Relaxed structures from a DFT study of these cases:
- Cu on Ga's site with added H near the interface of amorphous Al2O3 on amorphous InGaZnO4
- Cu on Ga's site near the interface of amorphous Al2O3 on amorphous InGaZnO4

They can include metastable forms and reference structures, such as a clean host or a free molecule. Learned potentials proposed many of the starting structures, and made any amorphous part.

A periodic cell (Al52Ga20In20O158Zn20), relaxed in r2SCAN:
270
Lattice="11 0 0 0 11 0 0 0 25.6374" pbc="T T T"
O 7.585 9.424 0.213
O 0.281 9.884 0.205
Ga 8.29 3.701 0.294
In 2.549 3.877 0.462
Zn 6.957 0.202 0.646
Zn 3.539 0.501 0.629
O 5.712 7.125 0.669
Ga 5.666 5.205 1.02
In 9.432 9.032 1.043
O 5.827 3.112 1.146
O 8.971 5.266 1.08
In 10.947 6.091 1.072
In 3.53 7.428 1.068
O 1.371 7.681 1.087
O 3.822 5.317 1.255
O 3.354 9.758 1.492
O 3.089 2.143 1.612
O 9.082 2.587 1.55
O 0.404 0.928 1.724
Zn 10.981 2.854 1.654
Zn 1.488 9.609 1.799
O 0.945 4.452 2.125
O 5.844 0.164 2.339
O 9.769 7.457 2.473
O 8.831 10.499 2.483
Ga 5.779 2.011 2.559
O 6.409 5.348 2.769
Zn 8.585 5.705 2.981
O 4.283 7.665 3.035
Ga 10.413 0.211 3.093
Ga 2.817 1.937 3.402
Zn 8.813 2.761 3.442
In 4.28 9.829 3.374
O 0.499 9.682 3.488
O 1.308 6.74 3.707
O 7.145 1.974 3.806
O 4.583 2.552 3.897
Ga 1.464 4.881 3.882
In 6.148 7.178 3.901
Ga 10.902 7.899 3.874
Zn 5.048 4.554 3.968
O 2.909 0.271 4.109
In 7.389 10.85 4.142
O 9.451 4.37 4.242
O 1.652 2.982 4.308
O 10.122 1.419 4.446
Zn 3.095 7.05 4.542
O 6.023 9.247 4.489
O 3.29 5.082 4.559
O 7.988 6.707 4.757
Zn 1.691 10.053 5.089
O 3.168 8.838 5.228
Zn 10.977 3.076 5.442
Ga 5.656 2.281 5.519
O 6.223 4.057 5.509
O 8.777 10.083 5.507
O 10.63 8.056 5.65
O 0.863 4.892 5.787
O 5.166 6.742 5.797
O 6.452 0.719 5.934
In 8.339 4.744 5.98
In 2.731 3.938 6.322
In 8.599 8.139 6.301
In 9.883 0.586 6.447
In 4.944 8.702 6.377
Zn 0.142 6.443 6.613
O 4.096 2.25 6.672
O 0.877 10.617 6.776
O 9.602 2.88 6.9
Zn 2.574 0.902 7.08
O 1.366 2.471 7.098
Zn 5.705 5.389 7.097
O 9.246 6.293 7.275
O 6.855 8.755 7.489
O 4.377 10.375 7.453
O 7.308 4.436 7.844
O 1.381 7.396 7.773
In 6.581 10.896 7.835
O 4.054 4.537 7.896
Ga 0.759 9.12 7.989
O 8.576 0.643 8.077
Ga 4.396 2.576 8.602
In 7.999 2.645 8.634
In 0.097 3.151 8.623
O 10.047 9.13 8.764
O 6.02 1.73 8.882
Zn 8.452 5.627 8.977
O 3.21 1.108 9.103
O 5.902 6.293 9.082
Ga 3.605 10.194 9.111
Zn 1.587 6.217 9.244
O 1.818 9.83 9.347
O 9.411 3.987 9.609
Ga 4.449 5.334 9.595
In 6.574 8.211 9.601
O 1.553 4.228 9.729
O 10.769 1.412 9.834
O 4.581 8.868 9.855
Zn 1.452 0.612 10.046
O 7.07 10.255 9.979
In 9.186 10.953 10.035
O 4.305 3.565 10.257
O 3.225 6.46 10.347
O 8.345 7.135 10.286
Ga 9.999 8.052 10.288
O 0.296 6.847 10.617
O 8.094 1.729 10.668
Zn 6.322 0.96 10.839
Ga 2.6 3.357 11.053
Ga 3.764 7.999 11.318
O 9.874 9.507 11.466
In 9.452 3.007 11.577
O 2.123 1.621 11.663
O 3.066 9.679 11.866
In 1.252 5.81 12.115
Zn 7.912 6.374 12.102
O 5.566 7.86 12.203
O 5.122 1.436 12.269
O 0.157 3.843 12.332
O 8.306 4.583 12.435
O 5.829 6.4 12.374
Zn 3.573 0.397 12.473
O 2.797 4.433 12.505
O 2.797 7.268 12.825
O 10.083 1.232 12.872
Ga 0.887 1.382 13.074
Zn 4.297 5.335 13.125
O 8.201 7.952 13.251
Ga 2.113 9.016 13.313
Ga 9.684 9.122 13.256
Ga 5.82 2.264 13.727
O 0.389 8.355 13.663
Ga 6.526 8.511 13.822
O 1.795 10.913 13.844
O 7.633 2.301 13.873
O 5.825 4.159 13.961
O 0.338 5.736 13.978
Al 7.873 4.102 14.054
O 6.258 10.251 14.063
Al 0.071 4.022 14.156
O 1.058 2.579 14.399
In 9.208 1.199 14.845
O 9.513 10.089 14.781
O 9.469 3.681 14.898
Al 0.508 7.125 14.969
O 3.102 9.111 14.975
O 7.577 5.602 15.052
O 4.021 5.765 15.169
O 5.662 7.555 15.252
O 5.246 1.532 15.361
Al 5.791 5.458 15.384
Al 3.699 7.526 15.543
Al 2.064 10.453 15.627
Al 6.157 10.983 15.631
O 1.992 6.846 15.822
O 3.073 3.448 15.879
O 10.146 7.338 15.996
Al 1.429 2.535 16.146
Al 2.431 5.079 16.089
O 0.679 4.281 16.185
O 7.751 0.424 16.255
O 2.309 1.018 16.317
Al 8.519 6.593 16.266
O 8.074 8.394 16.329
Al 9.777 9.109 16.301
O 0.576 9.677 16.308
Al 4.569 2.794 16.465
O 10.563 1.884 16.559
Al 9.816 3.579 16.737
O 5.719 4.167 16.687
O 5.482 9.775 16.753
Al 6.442 8.207 16.919
O 8.968 5.14 17.236
O 8.029 2.871 17.295
O 6.835 6.41 17.369
O 3.992 7.683 17.374
Al 7.244 4.439 17.587
O 2.785 10.163 17.651
Al 7.843 1.212 17.819
O 2.546 5.238 17.866
Al 4.248 9.346 17.92
O 4.311 1.977 17.975
Al 1.041 9.613 18.015
O 1.571 2.583 18.084
Al 2.656 1.071 18.161
Al 2.714 6.891 18.38
O 10.13 9.151 18.371
O 10.338 3.518 18.538
Al 10.883 1.786 18.61
Al 1.151 4.317 18.618
O 1.362 7.992 18.56
O 6.454 0.522 18.676
O 6.653 8.508 18.711
O 0.887 0.198 18.797
O 9.298 0.833 18.753
O 0.126 5.77 18.863
Al 9.451 5.064 19.183
Al 7.201 6.814 19.164
Al 10.694 7.453 19.226
O 7.447 4.775 19.33
O 8.947 6.888 19.304
Al 5.117 1.519 19.508
Al 9.463 10.307 19.607
O 4.533 9.357 19.685
Al 6.368 9.972 19.821
O 3.339 0.878 19.894
O 3.437 6.75 19.977
O 1.858 4.243 20.333
O 0.44 1.888 20.42
O 5.938 6.396 20.357
O 6.005 2.8 20.457
O 7.998 10.142 20.493
Al 0.973 0.179 20.69
Al 6.165 4.623 20.778
Al 4.839 7.759 20.77
O 2.072 9.746 20.835
O 5.565 0.354 20.907
O 9.752 4.735 20.908
O 0.111 7.487 20.958
O 10.454 10.317 21.023
Al 3.745 10.471 20.972
Al 2.937 5.456 21.066
Al 1.277 2.982 21.448
O 6.202 8.776 21.466
O 4.371 4.553 21.619
Al 6.61 1.651 21.823
Al 0.038 5.789 21.775
Al 1.666 8.162 21.761
O 3.609 8.231 22.025
O 1.8 6.264 22.148
Al 7.601 9.599 22.134
O 8.28 2.316 22.226
O 7.197 4.832 22.288
Al 8.893 4.181 22.37
O 0.99 0.452 22.497
O 2.677 2.446 22.471
O 0.377 3.931 22.599
Al 10.61 10.217 22.838
O 3.856 10.917 22.765
Al 4.139 3.345 22.899
O 6.995 0.075 23.003
O 9.068 9.05 22.963
O 5.61 2.378 23.112
O 9.776 5.925 23.059
O 0.772 8.847 23.246
Al 2.45 0.847 23.288
O 5.024 6.393 23.591
Al 4.145 7.864 23.643
Al 6.58 5.715 23.702
Al 9.264 7.437 23.742
Al 5.352 10.778 23.728
Al 8.71 1.696 23.85
O 10.001 0.502 24.152
O 9.302 3.518 24.188
O 7.574 7.125 24.183
O 5.366 9.075 24.244
Al 0.09 3.89 24.305
O 4.046 3.419 24.663
O 2.818 7.994 24.744
O 2.127 0.519 24.938
Al 5.705 2.581 25.002
Al 1.044 8.37 24.983
O 7.501 1.901 25.147
O 6.678 4.544 25.076
O 1.006 5.113 25.143
O 5.201 0.756 25.208
O 10.269 7.634 25.183
Al 6.554 8.17 25.212
O 0.572 2.548 25.334
Al 0.428 0.714 25.495

A periodic cell (Al52CuGa19HIn20O158Zn20, net moment 1 μB), relaxed in r2SCAN:
271
Lattice="11 0 0 0 11 0 0 0 25.6374" pbc="T T T"
O 7.584 9.481 0.218
O 0.285 9.914 0.243
Ga 8.303 3.753 0.317
In 2.575 3.944 0.495
Zn 6.943 0.248 0.68
Zn 3.556 0.532 0.677
O 5.713 7.186 0.663
Ga 5.696 5.298 1.085
O 8.969 5.329 1.1
In 3.581 7.511 1.082
O 1.393 7.715 1.129
In 9.416 9.086 1.059
O 5.851 3.22 1.179
In 10.95 6.141 1.168
O 3.841 5.385 1.307
O 3.079 2.194 1.637
O 9.083 2.662 1.612
Zn 10.987 2.886 1.642
O 3.346 9.802 1.59
O 0.405 0.965 1.744
Zn 1.469 9.634 1.852
O 0.929 4.468 2.175
O 5.818 0.276 2.341
O 9.639 7.537 2.539
O 8.801 10.589 2.475
Ga 5.804 2.106 2.579
O 6.391 5.548 2.874
Zn 8.442 5.808 2.963
Ga 10.374 0.295 3.1
O 4.293 7.692 3.096
Ga 2.838 2.011 3.434
Zn 8.847 2.87 3.515
O 0.403 9.719 3.506
In 4.272 9.87 3.491
O 1.051 6.716 3.697
O 7.166 2.064 3.827
O 4.591 2.667 3.89
Zn 4.991 4.678 3.986
Ga 1.337 4.873 3.964
Ga 10.727 7.972 3.98
O 2.89 0.34 4.143
In 7.381 10.906 4.143
O 9.336 4.544 4.27
Zn 2.87 7.115 4.283
In 6.017 7.311 4.319
O 1.629 3.003 4.356
O 10.103 1.457 4.5
O 6.027 9.376 4.457
O 3.203 5.183 4.553
O 7.913 6.89 5.026
O 2.958 8.82 5.15
Zn 1.6 10.172 5.059
Ga 5.686 2.405 5.52
O 6.165 4.207 5.542
O 8.758 10.057 5.507
Zn 0.093 2.96 5.642
O 10.639 8.11 5.777
O 6.542 0.863 5.94
O 0.836 4.909 5.886
In 8.256 4.981 5.98
O 5.041 6.82 6.153
In 2.769 4.024 6.358
In 9.763 0.542 6.513
O 4.112 2.313 6.586
In 8.655 8.23 6.623
Zn 0.284 6.533 6.75
O 0.818 10.732 6.75
O 9.681 2.64 7.021
In 3.843 8.272 6.977
Zn 2.722 0.925 7.115
O 1.455 2.507 7.152
O 4.092 10.377 7.345
Zn 5.614 5.393 7.414
O 9.403 6.285 7.398
O 1.718 7.686 7.658
In 6.314 10.813 7.679
O 7.401 4.452 7.821
O 7.018 8.801 7.834
Ga 0.803 9.303 7.946
O 3.945 4.511 8.002
O 8.394 0.42 8.146
In 8.049 2.561 8.521
O 6.033 1.917 8.641
Ga 4.367 2.751 8.569
O 10.092 9.041 8.631
In 0.199 3.014 8.765
Zn 8.549 5.505 9.04
O 3.299 1.198 9.124
O 4.138 8.303 9.097
O 5.89 6.126 9.298
Ga 3.84 10.214 9.262
O 1.924 9.771 9.422
O 10.91 1.071 9.479
Zn 2.252 7.621 9.645
O 9.425 3.79 9.667
In 6.279 8.159 9.706
O 5.656 10.424 9.785
O 1.62 3.838 10.017
In 9.312 10.912 9.996
Zn 1.62 0.576 10.107
O 8.339 7.036 10.237
Ga 9.977 7.902 10.15
O 4.518 3.477 10.41
O 0.474 6.915 10.396
Zn 6.059 1.29 10.532
Ga 4.769 5.333 10.478
O 8.021 1.494 10.579
O 3.064 6.219 10.765
Ga 2.865 3.04 11.217
O 9.752 9.371 11.308
In 0.997 5.211 11.562
O 2.175 1.418 11.702
H 3.085 6.514 11.707
In 9.133 2.794 11.756
O 6.266 8.638 11.875
O 3.565 9.447 11.895
Zn 7.632 6.327 12.008
O 5.494 6.026 12.099
O 5.221 1.288 12.236
O 10.926 3.552 12.309
Cu 4.614 7.794 12.253
O 8.145 4.547 12.397
Zn 5.163 10.392 12.431
O 2.774 4.262 12.569
O 10.095 0.988 12.751
Ga 0.917 1.25 13.018
Ga 9.853 8.999 13.12
O 8.433 7.722 13.3
Ga 2.336 9.102 13.258
Zn 4.321 4.946 13.423
O 3.197 7.288 13.37
O 0.575 8.289 13.383
O 0.427 5.607 13.593
Ga 5.927 2.086 13.686
O 7.785 2.193 13.729
Ga 6.832 8.467 13.793
O 1.56 10.734 13.86
O 5.876 3.889 14.011
Al 0.056 3.963 14.101
Al 7.764 4.073 14.051
O 6.338 10.21 14.086
O 0.959 2.454 14.359
Al 0.635 6.978 14.591
O 9.52 9.946 14.644
In 9.322 1.078 14.789
O 9.425 3.746 14.867
O 7.512 5.586 15.034
O 3.151 9.209 15.047
O 5.781 7.609 15.185
O 4.148 5.709 15.323
Al 3.641 7.489 15.255
O 5.336 1.465 15.367
O 10.261 7.251 15.649
Al 1.986 10.435 15.59
O 1.985 6.75 15.655
Al 6.212 10.952 15.682
O 3.089 3.403 15.817
Al 5.857 5.694 15.788
O 0.681 4.262 16.033
Al 8.691 6.502 16.035
Al 1.43 2.507 16.084
Al 2.46 5.047 16.063
Al 9.876 8.982 16.119
O 7.846 0.345 16.23
O 2.28 0.984 16.295
Al 4.613 2.771 16.407
O 8.209 8.246 16.351
O 0.534 9.668 16.35
O 10.55 1.867 16.517
Al 9.815 3.563 16.684
O 5.762 4.109 16.754
O 5.554 9.749 16.779
Al 6.533 8.212 16.912
O 8.95 5.155 17.193
O 8.083 2.826 17.269
O 3.962 7.661 17.265
O 6.656 6.385 17.358
Al 7.287 4.353 17.616
O 2.778 10.169 17.706
Al 7.911 1.168 17.791
O 2.519 5.222 17.833
Al 4.224 9.297 17.84
O 4.319 1.946 17.924
O 1.568 2.587 18.046
Al 2.664 1.051 18.135
Al 1.039 9.595 18.057
Al 2.754 6.879 18.329
O 10.346 3.524 18.499
O 10.195 9.104 18.49
O 6.495 0.534 18.643
Al 10.902 1.787 18.612
Al 1.17 4.307 18.644
O 1.393 7.955 18.55
O 6.75 8.501 18.699
O 0.891 0.207 18.816
O 9.335 0.818 18.765
O 0.137 5.756 18.89
Al 7.216 6.792 19.141
Al 9.472 5.06 19.206
O 7.481 4.759 19.33
O 8.957 6.851 19.319
Al 10.713 7.449 19.254
Al 5.134 1.522 19.47
O 4.569 9.343 19.633
Al 9.494 10.292 19.635
Al 6.395 9.968 19.785
O 3.356 0.9 19.884
O 3.473 6.738 19.941
O 1.893 4.244 20.342
O 5.963 6.397 20.349
O 0.463 1.92 20.43
O 6.007 2.81 20.453
O 8.01 10.161 20.5
Al 0.987 0.204 20.704
Al 4.855 7.767 20.745
Al 6.169 4.632 20.788
O 2.086 9.766 20.846
O 5.584 0.357 20.876
O 9.778 4.721 20.937
Al 3.774 10.484 20.94
O 0.12 7.494 20.987
Al 2.96 5.478 21.059
O 10.464 10.357 21.064
Al 1.303 2.999 21.473
O 6.21 8.782 21.462
O 4.389 4.577 21.636
Al 6.61 1.664 21.821
Al 0.06 5.797 21.802
Al 1.675 8.181 21.769
O 3.622 8.235 22.01
O 1.828 6.283 22.15
Al 7.602 9.618 22.133
O 8.278 2.344 22.251
O 7.202 4.859 22.303
Al 8.889 4.199 22.39
O 1.006 0.477 22.522
O 2.7 2.461 22.499
O 0.433 3.972 22.634
O 3.877 10.935 22.755
Al 4.152 3.373 22.918
Al 10.619 10.245 22.861
O 6.996 0.103 23.005
O 9.071 9.081 22.987
O 5.621 2.404 23.127
O 9.796 5.95 23.084
Al 2.476 0.855 23.303
O 0.777 8.863 23.273
O 5.036 6.435 23.611
Al 4.154 7.904 23.639
Al 6.59 5.756 23.715
Al 5.358 10.827 23.741
Al 9.286 7.468 23.765
Al 8.715 1.727 23.875
O 10.009 0.533 24.183
O 9.319 3.548 24.209
O 7.589 7.165 24.197
Al 0.107 3.935 24.332
O 5.368 9.121 24.252
O 4.065 3.476 24.686
O 2.836 8.046 24.767
O 2.153 0.533 24.963
Al 5.72 2.646 25.024
Al 1.052 8.398 25.014
O 6.699 4.604 25.102
O 5.202 0.81 25.226
O 7.51 1.952 25.181
O 0.999 5.152 25.213
O 10.273 7.668 25.23
Al 6.566 8.22 25.206
O 0.59 2.577 25.347
Al 0.449 0.743 25.507

A periodic cell (Al52CuGa19HIn20O158Zn20, net moment 1 μB), relaxed in r2SCAN:
271
Lattice="11 0 0 0 11 0 0 0 25.6374" pbc="T T T"
O 7.584 9.477 0.221
O 0.287 9.914 0.246
Ga 8.303 3.742 0.312
In 2.576 3.939 0.495
Zn 6.943 0.245 0.672
Zn 3.561 0.527 0.678
O 5.717 7.184 0.665
Ga 5.699 5.295 1.075
O 8.975 5.317 1.091
In 3.583 7.503 1.079
O 1.394 7.71 1.131
In 9.417 9.078 1.059
O 5.857 3.219 1.175
In 10.954 6.136 1.164
O 3.846 5.376 1.314
O 3.09 2.191 1.637
O 9.084 2.652 1.612
Zn 10.986 2.886 1.643
O 3.351 9.8 1.592
O 0.413 0.965 1.746
Zn 1.475 9.627 1.847
O 0.933 4.465 2.174
O 5.827 0.272 2.338
O 9.644 7.523 2.539
O 8.806 10.58 2.478
Ga 5.801 2.099 2.569
O 6.399 5.539 2.867
Zn 8.452 5.789 2.951
Ga 10.381 0.287 3.093
O 4.295 7.68 3.089
Ga 2.839 2.002 3.431
Zn 8.853 2.85 3.514
O 0.402 9.705 3.497
In 4.279 9.86 3.49
O 1.062 6.702 3.713
O 7.157 2.069 3.829
O 4.593 2.66 3.884
Zn 4.984 4.672 3.966
Ga 1.336 4.854 3.968
Ga 10.733 7.956 3.981
In 7.394 10.9 4.144
O 2.903 0.337 4.153
O 1.615 2.98 4.343
O 9.349 4.531 4.255
Zn 2.888 7.094 4.292
In 6.043 7.306 4.281
O 6.041 9.367 4.442
O 10.095 1.435 4.499
O 3.201 5.155 4.564
O 7.922 6.877 5.033
Zn 1.606 10.15 5.032
O 2.97 8.812 5.14
Ga 5.712 2.389 5.494
O 6.16 4.205 5.529
O 8.755 10.035 5.521
Zn 0.109 2.925 5.65
O 10.647 8.097 5.779
O 6.574 0.857 5.941
O 0.84 4.879 5.889
In 8.284 4.965 5.968
O 5.023 6.8 6.085
In 2.778 4.021 6.381
In 9.785 0.506 6.517
O 4.122 2.297 6.566
In 8.663 8.214 6.646
Zn 0.279 6.503 6.73
O 0.844 10.706 6.732
O 9.714 2.592 7.028
In 3.883 8.26 6.956
Zn 2.698 0.893 7.07
O 1.477 2.499 7.155
Zn 5.645 5.351 7.296
O 4.16 10.358 7.298
O 9.404 6.259 7.392
O 1.754 7.622 7.604
In 6.359 10.778 7.675
O 7.425 4.383 7.788
O 7.004 8.772 7.847
Ga 0.818 9.238 7.902
O 4.002 4.469 8.036
O 8.426 0.375 8.161
In 8.077 2.518 8.515
Ga 4.39 2.643 8.515
O 6.062 1.819 8.616
O 10.103 8.982 8.577
In 0.233 3.007 8.789
Zn 8.519 5.479 9.02
O 3.28 1.134 9.075
O 5.891 6.121 9.135
O 4.123 8.308 9.101
Ga 3.842 10.231 9.186
O 1.929 9.736 9.339
O 10.92 1.069 9.505
O 9.436 3.779 9.646
Zn 2.28 7.424 9.551
In 6.229 8.104 9.718
O 5.642 10.362 9.866
O 1.692 3.839 9.983
In 9.32 10.921 10.027
Zn 1.607 0.469 10.126
Ga 9.988 7.862 10.106
Ga 4.687 5.2 10.168
O 8.317 7.03 10.211
O 4.548 3.318 10.337
O 0.491 6.881 10.356
Zn 6.066 1.298 10.547
O 8.032 1.511 10.589
O 3.176 6.194 10.754
Ga 2.891 2.963 11.163
O 9.732 9.333 11.269
H 3.409 8.948 11.357
In 1.241 5.274 11.581
O 2.153 1.383 11.679
In 9.216 2.823 11.721
O 5.628 5.683 11.812
O 3.246 9.802 11.787
Zn 7.614 6.231 11.942
O 5.833 8.415 12.033
Cu 4.393 7.053 12.123
O 5.246 1.196 12.258
O -0.001 3.626 12.266
O 8.209 4.511 12.425
Zn 5.143 10.285 12.355
O 2.858 4.136 12.558
O 10.118 1.026 12.726
Ga 0.93 1.298 13.025
Ga 9.779 8.944 13.08
O 8.313 7.729 13.203
Ga 2.264 9.207 13.349
Zn 4.423 4.746 13.359
O 3.187 7.573 13.409
O 0.529 8.32 13.38
O 0.606 5.617 13.6
Ga 5.985 1.985 13.701
O 7.832 2.162 13.784
Ga 6.702 8.413 13.771
O 5.924 3.794 14.015
O 1.508 10.8 13.953
Al 0.077 4.006 14.057
Al 7.785 4.047 14.066
O 6.317 10.188 14.074
O 0.97 2.506 14.359
Al 0.667 7.008 14.582
O 9.483 9.932 14.582
In 9.353 1.054 14.79
O 9.457 3.832 14.854
O 7.465 5.588 15.024
O 3.144 9.302 15.136
O 4.136 5.734 15.214
O 5.744 7.625 15.226
Al 3.647 7.561 15.254
O 5.349 1.443 15.393
O 10.232 7.246 15.569
O 1.996 6.81 15.68
Al 1.959 10.478 15.686
Al 6.225 10.925 15.681
O 3.096 3.43 15.817
Al 5.818 5.725 15.804
Al 2.47 5.084 16.04
Al 8.675 6.491 16.008
Al 9.846 8.978 16.041
Al 1.427 2.553 16.09
O 0.691 4.296 16.067
O 7.863 0.311 16.238
O 2.272 1.038 16.331
Al 4.61 2.769 16.406
O 8.209 8.234 16.356
O 0.467 9.694 16.384
O 10.541 1.891 16.489
Al 9.819 3.591 16.668
O 5.733 4.136 16.753
O 5.557 9.756 16.803
Al 6.534 8.222 16.941
O 8.065 2.836 17.231
O 8.935 5.171 17.185
O 3.966 7.675 17.271
O 6.638 6.397 17.371
Al 7.273 4.363 17.605
O 2.732 10.187 17.709
Al 7.909 1.178 17.777
O 2.531 5.245 17.82
Al 4.193 9.322 17.828
O 4.308 1.968 17.936
O 1.55 2.614 18.067
Al 0.986 9.605 18.098
Al 2.646 1.085 18.16
Al 2.748 6.899 18.325
O 10.321 3.538 18.492
O 6.494 0.554 18.644
Al 10.891 1.816 18.641
Al 1.17 4.339 18.624
O 1.383 7.965 18.56
O 10.198 9.116 18.585
O 6.766 8.512 18.719
O 0.875 0.234 18.837
O 9.326 0.845 18.773
O 0.127 5.77 18.888
Al 9.466 5.063 19.212
Al 7.214 6.796 19.151
O 7.472 4.758 19.325
O 8.951 6.847 19.343
Al 10.701 7.458 19.282
Al 5.131 1.534 19.472
O 4.56 9.36 19.622
Al 9.482 10.328 19.665
Al 6.388 9.985 19.784
O 3.346 0.915 19.895
O 3.47 6.755 19.939
O 1.89 4.268 20.335
O 5.959 6.404 20.355
O 0.452 1.941 20.453
O 6.003 2.817 20.458
O 7.994 10.195 20.517
Al 0.976 0.224 20.726
Al 4.852 7.781 20.736
Al 6.165 4.638 20.785
O 5.574 0.366 20.878
O 9.783 4.717 20.943
O 2.071 9.778 20.851
Al 3.765 10.491 20.942
O 0.117 7.492 21.01
Al 2.963 5.494 21.056
O 10.446 10.394 21.096
Al 1.314 3.024 21.471
O 6.203 8.793 21.463
O 4.388 4.587 21.635
Al 6.606 1.668 21.82
Al 0.068 5.795 21.815
Al 1.673 8.189 21.775
O 3.621 8.251 22.008
Al 7.596 9.624 22.139
O 1.838 6.294 22.159
O 8.275 2.345 22.251
O 7.199 4.863 22.301
Al 8.883 4.2 22.389
O 1.007 0.485 22.542
O 2.703 2.47 22.497
O 0.453 3.992 22.64
O 3.874 10.942 22.759
Al 4.153 3.383 22.916
Al 10.616 10.253 22.879
O 6.992 0.109 23.012
O 9.065 9.084 22.994
O 5.62 2.411 23.128
O 9.794 5.947 23.092
Al 2.479 0.868 23.31
O 0.775 8.869 23.281
O 5.033 6.439 23.617
Al 4.152 7.908 23.635
Al 6.588 5.759 23.712
Al 5.355 10.828 23.741
Al 9.284 7.468 23.765
Al 8.713 1.725 23.871
O 10.006 0.534 24.196
O 9.324 3.543 24.205
O 7.587 7.165 24.198
Al 0.11 3.939 24.332
O 5.366 9.123 24.255
O 4.065 3.479 24.686
O 2.836 8.046 24.769
O 2.157 0.538 24.97
Al 5.72 2.648 25.02
Al 1.052 8.396 25.015
O 6.7 4.603 25.097
O 5.204 0.812 25.227
O 7.511 1.954 25.179
O 1.004 5.153 25.215
O 10.272 7.666 25.232
Al 6.564 8.219 25.205
O 0.593 2.579 25.349
Al 0.452 0.745 25.509
